Relaxed structures from a DFT study of one Bi atom on free-standing graphene with a single C vacancy whose 3 rim atoms are replaced by N

They can include metastable forms and reference structures, such as a clean host or a free molecule. Learned potentials proposed many of the starting structures, and made any amorphous part.

A slab (BiC68N3), relaxed in r2SCAN+rVV10:
72
Lattice="14.7285 0 0 -7.3642 12.7552 0 0 0 14" pbc="T T F"
C 4.91 0 5.942
C 7.363 0.001 5.9
C 9.816 0 5.94
C 7.363 1.418 5.916
C 6.129 2.125 5.932
C 8.597 2.126 5.931
C 6.134 3.542 5.931
C 8.592 3.542 5.93
C 4.904 4.247 5.931
C 9.821 4.246 5.929
C 2.455 4.253 5.941
C 7.363 4.252 5.925
C 12.271 4.253 5.941
C -2.457 5.67 5.9
C -0.001 5.676 5.908
C 2.455 5.67 5.901
C 4.909 5.668 5.913
C 7.363 5.671 5.927
C 9.817 5.668 5.912
C -1.23 6.38 5.889
C 1.228 6.38 5.889
C 3.682 6.377 5.898
C 6.138 6.383 5.926
C 8.588 6.384 5.926
C 11.044 6.377 5.898
C -3.683 7.794 5.899
C -1.229 7.795 5.874
C 1.227 7.795 5.873
C 3.681 7.794 5.897
C -2.455 8.501 5.888
C -0.001 8.504 5.871
C 2.453 8.501 5.886
C 4.907 8.502 5.936
C 9.818 8.502 5.937
C -2.45 9.917 5.906
C -0.001 9.921 5.873
C 2.448 9.917 5.904
C -1.226 10.63 5.888
C 1.224 10.63 5.887
C -1.227 12.047 5.901
C 1.225 12.047 5.9
C 4.897 1.416 5.963
C 9.829 1.416 5.962
C 3.653 2.11 6.015
C 11.073 2.11 6.014
C 3.674 3.534 5.963
C 11.052 3.534 5.962
C -1.227 3.557 5.993
C 1.225 3.557 5.993
C -0.001 4.266 5.967
C 6.14 7.806 5.955
C 8.586 7.806 5.956
C 7.363 8.536 6.006
C -4.899 9.915 5.988
C 4.896 9.915 5.987
C -3.672 10.623 5.964
C 3.669 10.623 5.963
C -3.672 12.039 5.992
C 3.67 12.039 5.99
C 2.417 1.396 6.119
C 12.31 1.396 6.121
C -1.193 2.15 6.136
C 1.19 2.15 6.135
C 7.363 9.964 6.112
C -6.1 10.65 6.129
C 6.097 10.649 6.13
C -4.909 12.712 6.132
C 4.906 12.712 6.134
N -0.001 1.522 6.313
N -6.049 11.995 6.303
N 6.045 11.994 6.31
Bi 14.723 0.003 8.129

A slab (BiC68N3), relaxed in r2SCAN+rVV10:
72
Lattice="14.7285 0 0 -7.3642 12.7552 0 0 0 14" pbc="T T F"
C -3.648 7.768 5.735
C 8.619 7.768 5.746
C -4.873 8.465 5.722
C 9.824 4.238 5.832
C 7.37 5.655 5.825
C 9.835 5.651 5.759
C -3.658 6.355 5.762
C 8.607 6.355 5.754
C -2.417 8.482 5.794
C -4.852 9.877 5.772
C -2.41 9.898 5.813
C -3.637 10.6 5.804
C 6.124 2.109 5.94
C 6.132 3.528 5.925
C 8.592 3.534 5.865
C 11.051 3.541 5.937
C 7.363 4.237 5.855
C -2.431 5.656 5.857
C -1.203 6.365 5.911
C 6.147 6.366 5.917
C -1.192 7.783 5.88
C 7.401 8.48 5.877
C -6.045 10.592 5.92
C -1.192 10.614 5.899
C -3.661 12.012 5.899
C -1.215 12.033 5.919
C -2.445 12.736 5.923
C 4.891 1.395 5.973
C 7.357 1.406 5.951
C 8.593 2.119 5.964
C -2.446 4.245 5.959
C 4.906 4.228 5.985
C 0.022 5.663 6.013
C 4.92 5.654 5.99
C 1.255 6.375 6.045
C 6.164 7.792 5.982
C 0.034 8.497 5.974
C 0.038 9.912 5.986
C 7.419 9.887 6.049
C -4.911 12.674 6.034
C 0.004 12.747 5.973
C 9.809 1.427 6.116
C 3.641 2.083 6.064
C 11.048 2.14 6.125
C 3.673 3.509 6.061
C -1.225 3.55 6.123
C 0.006 4.249 6.105
C 2.456 4.228 6.093
C 2.473 5.658 6.067
C 3.704 6.377 6.057
C 1.268 7.797 6.05
C 3.722 7.802 6.127
C 2.496 8.514 6.143
C 1.262 10.628 6.112
N -6.045 11.933 6.055
C 1.229 12.042 6.085
C 9.8 0.005 6.234
C 2.399 1.356 6.16
C 1.222 3.521 6.166
C 4.957 8.525 6.161
C 2.506 9.939 6.23
C 1.166 2.097 6.297
C 12.251 1.473 6.446
C -1.227 2.153 6.385
C 5 9.949 6.404
N -0.043 1.481 6.529
C 6.273 10.583 6.45
C 3.724 10.666 6.459
C 3.622 12.076 6.554
C 12.02 0.197 7.115
Bi 7.145 12.232 7.819
N 5.164 12.702 8.278

A slab (BiC68N3), relaxed in r2SCAN+rVV10:
72
Lattice="14.7285 0 0 -7.3642 12.7552 0 0 0 14" pbc="T T F"
C -1.187 3.617 5.336
C 1.264 3.574 5.322
C 0.044 4.298 5.27
C 0.043 5.705 5.259
C -1.196 6.394 5.282
C 1.275 6.4 5.298
C -1.194 7.809 5.308
C 1.273 7.814 5.344
C 0.037 8.516 5.341
C 1.219 2.156 5.433
C -2.426 4.271 5.412
C 2.495 4.263 5.361
C -2.425 5.685 5.35
C 2.499 5.684 5.352
C -3.65 6.38 5.416
C -3.65 7.795 5.411
C -2.423 8.509 5.366
C -2.42 9.923 5.412
C 0.033 9.929 5.432
C -1.199 10.636 5.432
C 4.925 0 5.508
C 2.432 1.393 5.527
C 4.923 1.414 5.536
N 0.019 1.555 5.482
C 3.677 2.108 5.502
C -1.165 2.228 5.49
C 3.707 3.532 5.452
C 4.941 4.24 5.5
C 4.947 5.664 5.504
C 9.861 5.654 5.501
C 3.726 6.386 5.453
C 8.631 6.364 5.534
C 3.727 7.802 5.538
C 8.628 7.784 5.55
C -4.876 8.492 5.495
C 2.499 8.513 5.47
C -4.867 9.906 5.538
C -3.648 10.624 5.488
C -3.665 12.037 5.527
C -1.208 12.051 5.491
C 7.382 0.003 5.585
C 6.162 2.12 5.581
C 6.169 3.536 5.566
C 8.637 3.527 5.642
C 11.105 3.518 5.592
C 7.405 4.237 5.583
C 9.871 4.229 5.582
C 7.402 5.656 5.557
C 6.175 6.37 5.558
C 6.175 7.795 5.638
C 2.485 9.919 5.633
C 1.252 10.629 5.585
C -4.92 12.709 5.608
C 7.397 1.414 5.652
C 8.647 2.11 5.744
C 4.95 8.507 5.702
C 7.406 8.501 5.652
C -6.066 10.63 5.682
N -6.066 11.977 5.739
C 1.236 12.043 5.691
C 11.158 2.088 5.832
C 7.397 9.922 5.777
C 9.873 1.397 5.931
C 12.441 1.473 5.851
C 4.951 9.922 5.955
C 3.671 10.588 6.022
C 6.185 10.61 5.988
C 2.423 12.736 6.023
C 3.504 11.921 6.482
Bi 6.622 12.667 6.848
C 4.093 12.279 7.696
N 4.555 12.519 8.741

A slab (BiC68N3), relaxed in r2SCAN+rVV10:
72
Lattice="14.7285 0 0 -7.3642 12.7552 0 0 0 14" pbc="T T F"
Bi 6.356 12.486 5.199
C 12.382 1.477 6.049
C 2.408 1.377 6.104
N -0.021 1.555 6.059
C 1.192 2.138 6.124
N -6.103 11.958 6.075
C -4.949 12.691 6.107
C 4.905 1.399 6.228
C 3.656 2.091 6.187
C -1.195 2.245 6.159
C 1.241 3.558 6.25
C -3.687 12.024 6.203
C -2.456 12.741 6.23
C 7.383 1.4 6.35
C 6.145 2.104 6.299
C 11.125 2.09 6.274
C 3.688 3.514 6.258
C 6.153 3.521 6.33
C -1.202 3.626 6.32
C 2.473 4.244 6.284
C 4.923 4.223 6.325
C 0.029 4.294 6.322
C 2.478 5.664 6.348
C -4.886 9.898 6.323
C -2.436 9.914 6.32
C -6.09 10.619 6.251
C -3.666 10.613 6.273
C -1.213 10.623 6.318
C -1.222 12.038 6.284
C 0.012 12.743 6.332
C 9.868 1.391 6.441
C 8.633 2.099 6.387
C 8.62 3.519 6.377
C 11.084 3.527 6.361
C 7.388 4.224 6.376
C 9.849 4.227 6.409
C -2.441 4.278 6.371
C 4.93 5.645 6.396
C 7.386 5.642 6.424
C -2.439 5.687 6.406
C 0.027 5.697 6.364
C 9.843 5.65 6.438
C -3.667 6.377 6.43
C -1.209 6.389 6.389
C 1.258 6.387 6.361
C 3.707 6.365 6.404
C 6.159 6.35 6.441
C 8.614 6.354 6.45
C -3.666 7.79 6.411
C -1.209 7.801 6.378
C 1.255 7.799 6.373
C -4.893 8.485 6.41
C -2.438 8.501 6.373
C 0.02 8.504 6.369
C 2.482 8.495 6.412
C 0.015 9.916 6.368
C 7.378 9.91 6.386
C 1.242 10.619 6.428
C 6.159 10.599 6.425
C 1.24 12.032 6.43
C 3.709 7.78 6.467
C 6.163 7.775 6.494
C 8.614 7.772 6.454
C 4.939 8.486 6.538
C 7.391 8.486 6.473
C 2.471 9.909 6.463
C 4.948 9.911 6.592
C 2.461 12.734 6.614
C 3.683 10.604 6.682
C 3.602 11.971 7.001
C 4.537 12.508 7.922
N 12.56 0.125 8.801

A slab (BiC68N3), relaxed in r2SCAN+rVV10:
72
Lattice="14.7285 0 0 -7.3642 12.7552 0 0 0 14" pbc="T T F"
N -5.157 12.703 5.732
Bi 7.586 12.241 6.18
C 2.711 0.197 6.898
N 0.042 1.48 7.472
C 8.452 10.583 7.542
C -3.726 10.667 7.549
C -3.623 12.077 7.464
C 2.476 1.473 7.566
C 1.225 2.153 7.619
C -5.002 9.949 7.588
C -1.169 2.096 7.699
C 4.925 0.005 7.795
C 12.327 1.356 7.841
C -1.224 3.521 7.821
C 9.769 8.525 7.819
C -2.508 9.939 7.782
C 4.917 1.426 7.908
C 3.678 2.14 7.89
C 11.085 2.083 7.935
C 11.053 3.508 7.925
C 1.223 3.551 7.875
C -0.008 4.25 7.884
C 12.27 4.228 7.888
C -2.475 5.657 7.91
C -1.257 6.375 7.941
C 11.022 6.376 7.916
C -3.724 7.801 7.854
C -1.27 7.797 7.947
C -2.499 8.514 7.854
C 7.307 9.886 7.938
C -1.266 10.629 7.915
N 6.041 11.931 7.941
C -1.234 12.041 7.949
C 9.835 1.394 8.039
C 2.443 4.245 8.041
C 9.82 4.228 7.996
C -0.025 5.663 7.975
C 9.805 5.652 7.981
C 8.561 7.791 7.991
C -0.038 8.497 8.036
C -0.042 9.912 8.038
C 4.908 12.673 7.971
C 7.369 1.406 8.072
C 6.133 2.119 8.055
C 8.602 2.108 8.07
C 3.675 3.542 8.069
C 6.134 3.535 8.137
C 8.594 3.528 8.066
C 7.363 4.237 8.133
C 2.428 5.657 8.138
C 1.2 6.365 8.084
C 8.578 6.365 8.052
C 1.189 7.782 8.124
C 7.325 8.478 8.101
C 1.188 10.614 8.129
C 6.043 10.592 8.072
C 1.212 12.033 8.113
C 3.658 12.012 8.115
C -0.007 12.747 8.061
C 2.443 12.736 8.099
C 4.902 4.239 8.166
C 4.891 5.652 8.229
C 7.355 5.655 8.15
C 3.656 6.356 8.23
C 6.119 6.355 8.224
C 6.107 7.767 8.233
C 2.414 8.482 8.213
C 2.407 9.898 8.205
C 4.85 9.876 8.225
C 3.635 10.6 8.207
C 3.645 7.768 8.261
C 4.871 8.464 8.268

A slab (C68N3, net moment 1 μB), relaxed in r2SCAN+rVV10:
71
Lattice="14.7285 0 0 -7.3642 12.7552 0 0 0 14" pbc="T T F"
N 0.007 1.498 6.846
N 6.07 11.999 6.849
C 7.362 0 6.918
C 7.364 1.416 6.931
C 9.834 1.41 6.91
C 12.322 1.388 6.862
C -1.163 2.137 6.872
C 1.168 2.141 6.929
C 6.127 2.122 6.948
C 8.601 2.121 6.926
C 11.088 2.101 6.895
C 8.595 3.54 6.934
C 11.059 3.532 6.91
C -1.221 3.559 6.909
C 1.222 3.562 6.94
C 9.827 4.245 6.926
C -2.452 4.255 6.911
C -0.001 4.268 6.918
C 7.364 4.251 6.948
C -2.456 5.671 6.912
C -0.002 5.682 6.913
C 2.454 5.672 6.939
C 9.819 5.668 6.932
C -3.684 6.378 6.919
C -1.229 6.382 6.905
C 1.226 6.382 6.921
C 3.68 6.378 6.944
C 8.589 6.387 6.949
C -3.683 7.795 6.916
C -1.229 7.796 6.899
C 1.224 7.796 6.912
C 3.678 7.793 6.94
C -4.909 8.506 6.937
C -2.455 8.503 6.906
C -0.003 8.504 6.9
C 2.449 8.501 6.922
C -2.448 9.916 6.916
C -0.003 9.92 6.9
C 2.442 9.914 6.915
C 4.889 9.915 6.943
C -3.674 10.624 6.946
C -1.228 10.629 6.906
C 1.221 10.627 6.906
C 3.667 10.621 6.921
C 6.093 10.672 6.932
C -1.229 12.046 6.915
C 1.224 12.046 6.913
C 3.671 12.032 6.91
C 4.931 12.693 6.874
C -2.457 12.752 6.936
C 2.453 12.75 6.912
C 2.408 1.392 6.989
C 4.894 1.412 6.957
C 3.642 2.104 6.969
C 3.669 3.534 6.957
C 6.133 3.541 6.953
C 4.901 4.245 6.955
C 2.452 4.257 6.951
C 4.908 5.669 6.953
C 7.364 5.672 6.954
C 6.137 6.387 6.956
C 6.137 7.809 6.959
C 8.588 7.809 6.958
C 4.903 8.502 6.953
C 7.363 8.548 6.972
C -4.897 9.92 6.957
C 7.362 9.972 6.991
C -6.102 10.677 7.034
C -3.676 12.035 6.956
C -4.934 12.7 7.033
N -6.069 12.007 7.154
